Relaxed crystal structures

Ag3O (P-31m), relaxed in r2SCAN+rVV10:
{"group": "P-31m", "cell": {"a": 5.276, "c": 4.967}, "sites": [["Ag", "6k", 0.3119, 0, 0.2803], ["O", "2c", "1/3", "2/3", 0]]}

RbO2 (I4/mmm), relaxed in r2SCAN+rVV10:
{"group": "I4/mmm", "cell": {"a": 4.075, "c": 6.978}, "sites": [["Rb", "2a", 0, 0, 0], ["O", "4e", 0, 0, 0.4045]]}

RbAg2 (P6/mmm), relaxed in r2SCAN+rVV10:
{"group": "P6/mmm", "cell": {"a": 4.702, "c": 4.889}, "sites": [["Rb", "1a", 0, 0, 0], ["Ag", "2d", "1/3", "2/3", 0.5]]}

Rb6Ag3O2 (P321), relaxed in r2SCAN+rVV10:
{"group": "P321", "cell": {"a": 4.795, "c": 16.637}, "sites": [["Ag", "3e", 0.3308, 0, 0], ["Rb", "2d", "1/3", "2/3", 0.1771], ["Rb", "2c", 0, 0, 0.331], ["O", "2d", "1/3", "2/3", 0.3849], ["Rb", "2d", "1/3", "2/3", 0.558]]}

Rb4Ag3O2 (P321), relaxed in r2SCAN+rVV10:
{"group": "P321", "cell": {"a": 4.68, "c": 12.84}, "sites": [["Ag", "3e", 0.3345, 0, 0], ["Rb", "2c", 0, 0, 0.2546], ["O", "2d", "1/3", "2/3", 0.3548], ["Rb", "2d", "1/3", "2/3", 0.5793]]}

Rb12Ag3O5 (P321), relaxed in r2SCAN+rVV10:
{"group": "P321", "cell": {"a": 4.78, "c": 28.146}, "sites": [["Ag", "3e", 0.331, 0, 0], ["O", "1b", 0, 0, 0.5], ["Rb", "2d", "1/3", "2/3", 0.5337], ["Rb", "2c", 0, 0, 0.6017], ["O", "2d", "1/3", "2/3", 0.6355], ["Rb", "2d", "1/3", "2/3", 0.3309], ["Rb", "2d", "1/3", "2/3", 0.7375], ["O", "2d", "1/3", "2/3", 0.2284], ["Rb", "2c", 0, 0, 0.8036], ["Rb", "2d", "1/3", "2/3", 0.1049]]}

Rb12Ag3O5 (P-3m1), relaxed in r2SCAN+rVV10:
{"group": "P-3m1", "cell": {"a": 4.764, "c": 27.083}, "sites": [["Ag", "1a", 0, 0, 0], ["Ag", "2d", "1/3", "2/3", 0.981], ["O", "1b", 0, 0, 0.5], ["Rb", "2d", "1/3", "2/3", 0.5353], ["Rb", "2c", 0, 0, 0.6062], ["O", "2d", "1/3", "2/3", 0.6417], ["Rb", "2d", "1/3", "2/3", 0.3233], ["Rb", "2d", "1/3", "2/3", 0.7479], ["O", "2d", "1/3", "2/3", 0.2162], ["Rb", "2c", 0, 0, 0.8178], ["Rb", "2d", "1/3", "2/3", 0.1003]]}

Rb6Ag3O2 (P-3m1), relaxed in rev-vdW-DF2:
{"group": "P-3m1", "cell": {"a": 4.705, "c": 19.349}, "sites": [["Ag", "1a", 0, 0, 0], ["Ag", "2d", "1/3", "2/3", 0.9769], ["Rb", "2d", "1/3", "2/3", 0.1481], ["Rb", "2c", 0, 0, 0.3395], ["O", "2d", "1/3", "2/3", 0.3981], ["Rb", "2d", "1/3", "2/3", 0.5522]]}

Rb11Ag3O5 (R3m), relaxed in r2SCAN+rVV10:
{"group": "R3m", "cell": {"a": 4.703, "c": 77.282}, "sites": [["Ag", "3a", 0, 0, 0.994], ["Ag", "3a", 0, 0, 0.6716], ["Ag", "3a", 0, 0, 0.3356], ["Rb", "3a", 0, 0, 0.0361], ["Rb", "3a", 0, 0, 0.1158], ["Rb", "3a", 0, 0, 0.1916], ["Rb", "3a", 0, 0, 0.2681], ["Rb", "3a", 0, 0, 0.757], ["Rb", "3a", 0, 0, 0.833], ["Rb", "3a", 0, 0, 0.9088], ["Rb", "3a", 0, 0, 0.3989], ["Rb", "3a", 0, 0, 0.4744], ["Rb", "3a", 0, 0, 0.5503], ["Rb", "3a", 0, 0, 0.6274], ["O", "3a", 0, 0, 0.076], ["O", "3a", 0, 0, 0.228], ["O", "3a", 0, 0, 0.7935], ["O", "3a", 0, 0, 0.9447], ["O", "3a", 0, 0, 0.5107]]}

Rb11Ag3O5 (R3m), relaxed in rev-vdW-DF2:
{"group": "R3m", "cell": {"a": 4.736, "c": 78.744}, "sites": [["Ag", "3a", 0, 0, 0.994], ["Ag", "3a", 0, 0, 0.6715], ["Ag", "3a", 0, 0, 0.3355], ["Rb", "3a", 0, 0, 0.0356], ["Rb", "3a", 0, 0, 0.1159], ["Rb", "3a", 0, 0, 0.1914], ["Rb", "3a", 0, 0, 0.2675], ["Rb", "3a", 0, 0, 0.7573], ["Rb", "3a", 0, 0, 0.8329], ["Rb", "3a", 0, 0, 0.9083], ["Rb", "3a", 0, 0, 0.3992], ["Rb", "3a", 0, 0, 0.4744], ["Rb", "3a", 0, 0, 0.5499], ["Rb", "3a", 0, 0, 0.6274], ["O", "3a", 0, 0, 0.0763], ["O", "3a", 0, 0, 0.2275], ["O", "3a", 0, 0, 0.7936], ["O", "3a", 0, 0, 0.9439], ["O", "3a", 0, 0, 0.5106]]}

Rb10Ag3O4 (R-3m), relaxed in r2SCAN+rVV10:
{"group": "R-3m", "cell": {"a": 4.764, "c": 70.009}, "sites": [["Ag", "3a", 0, 0, 0], ["Ag", "6c", 0, 0, 0.3261], ["Rb", "6c", 0, 0, 0.3724], ["Rb", "6c", 0, 0, 0.0711], ["Rb", "6c", 0, 0, 0.2352], ["Rb", "6c", 0, 0, 0.459], ["Rb", "6c", 0, 0, 0.1529], ["O", "6c", 0, 0, 0.4175], ["O", "6c", 0, 0, 0.1941]]}

Ag2O (P-3m1), relaxed in r2SCAN+rVV10:
{"group": "P-3m1", "cell": {"a": 3.124, "c": 4.943}, "sites": [["O", "1a", 0, 0, 0], ["Ag", "2d", "1/3", "2/3", 0.2897]]}

Rb11Ag3O5 (C2/m), relaxed in r2SCAN+rVV10:
{"group": "C2/m", "cell": {"a": 8.269, "b": 4.734, "c": 49.255, "beta": 94.52}, "sites": [["Rb", "4i", 0.0172, 0, 0.3712], ["Rb", "4i", 0.0409, 0, 0.7459], ["Rb", "4i", 0.0993, 0, 0.8633], ["Rb", "4i", 0.1569, 0, 0.9804], ["Rb", "4i", 0.2151, 0, 0.0977], ["Rb", "4i", 0.2727, 0, 0.2149], ["Rb", "4i", 0.2926, 0, 0.5832], ["Rb", "4i", 0.3314, 0, 0.3324], ["Rb", "4i", 0.3551, 0, 0.7069], ["Rb", "4i", 0.413, 0, 0.8241], ["Rb", "4i", 0.4712, 0, 0.9414], ["Ag", "4i", 0.0633, 0, 0.4663], ["Ag", "4i", 0.2608, 0, 0.5165], ["Ag", "4i", 0.3982, 0, 0.4654], ["O", "4i", 0.07, 0, 0.8044], ["O", "4i", 0.186, 0, 0.0391], ["O", "4i", 0.3022, 0, 0.2739], ["O", "4i", 0.3252, 0, 0.6474], ["O", "4i", 0.4421, 0, 0.8827]]}

Rb11Ag3O5 (R-3m), relaxed in r2SCAN+rVV10:
{"group": "R-3m", "cell": {"a": 4.709, "c": 149.313}, "sites": [["Ag", "6c", 0, 0, 0.3382], ["Ag", "6c", 0, 0, 0.0098], ["Ag", "6c", 0, 0, 0.32], ["Rb", "6c", 0, 0, 0.361], ["Rb", "6c", 0, 0, 0.4023], ["Rb", "6c", 0, 0, 0.4414], ["Rb", "6c", 0, 0, 0.4805], ["Rb", "6c", 0, 0, 0.043], ["Rb", "6c", 0, 0, 0.082], ["Rb", "6c", 0, 0, 0.1211], ["Rb", "6c", 0, 0, 0.1602], ["Rb", "6c", 0, 0, 0.2774], ["Rb", "6c", 0, 0, 0.2383], ["Rb", "6c", 0, 0, 0.1992], ["O", "6c", 0, 0, 0.3826], ["O", "6c", 0, 0, 0.4609], ["O", "6c", 0, 0, 0.2579], ["O", "6c", 0, 0, 0.1797], ["O", "6c", 0, 0, 0.1015]]}
